Relaxed structures from a DFT study of a free-standing (111) film of 5 cation layers cut from polar orthorhombic (Pca21) ZrO2; polar axis c, in-plane lattice relaxed, with areas as cut, bare

They can include metastable forms, forms that only their symmetry keeps from distorting, and reference structures, such as a clean host or a free molecule. Many lattices were held, and may come from another functional. Learned potentials proposed many of the starting structures, and made any amorphous part.

A film (40 O and 20 Zr atoms), relaxed in r2SCAN+rVV10 with the lattice free:
60
Lattice="7.0991 0.0301 0 3.5607 6.3177 0 0 0 28.3" pbc="T T F"
O 8.73 5.249 7.01
O 4.754 6.192 7.19
O 3.497 2.55 7.305
O 7.035 2.522 7.656
Zr 3.377 4.899 7.932
Zr 1.817 1.554 8.064
Zr 5.139 1.853 8.324
Zr 7.298 4.564 8.285
O 3.52 0.32 8.76
O 5.227 4.003 8.784
O 9.003 3.69 9.033
O 6.368 0.185 9.205
O 1.562 1.377 10.114
O 4.599 2.07 10.23
O 7.152 4.612 10.434
Zr 3.451 0.433 10.965
O 3.392 4.483 11.073
Zr 7.069 0.288 11.248
Zr 8.798 3.342 11.183
Zr 5.359 3.745 11.165
O 6.904 2.321 11.774
O 5.403 5.769 11.869
O 5.125 0.102 11.979
O 2.865 2.016 12.28
O 8.209 4.045 13.074
O 5.099 3.495 13.177
O 7.139 0.269 13.46
Zr 6.983 2.482 14.004
O 3.344 0.132 14.139
Zr 8.877 5.698 14.133
Zr 5.202 5.379 14.234
Zr 3.531 2.258 14.275
O 5.371 1.453 14.842
O 3.318 4.275 14.823
O 1.566 2.046 14.975
O 6.453 4.041 15.291
O 4.643 5.98 16.118
O 8.653 5.505 16.203
O 3.578 2.253 16.48
Zr 3.397 4.437 17.012
Zr 1.75 1.343 17.13
O 6.873 2.137 17.118
Zr 5.163 1.072 17.269
Zr 7.075 4.297 17.32
O 6.839 6.299 17.836
O 8.901 3.444 17.886
O 5.099 4.016 18.007
O 9.997 6.034 18.309
O 1.462 1.161 19.157
O 4.655 1.658 19.157
O 7.108 4.289 19.505
Zr 5.281 3.444 20.08
O 3.277 4.079 20.131
Zr 3.351 0.186 20.186
Zr 8.683 2.943 20.195
Zr 10.451 6.303 20.292
O 6.776 2.124 20.885
O 5.204 5.442 20.876
O 8.642 5.977 21.045
O 2.775 1.73 21.29
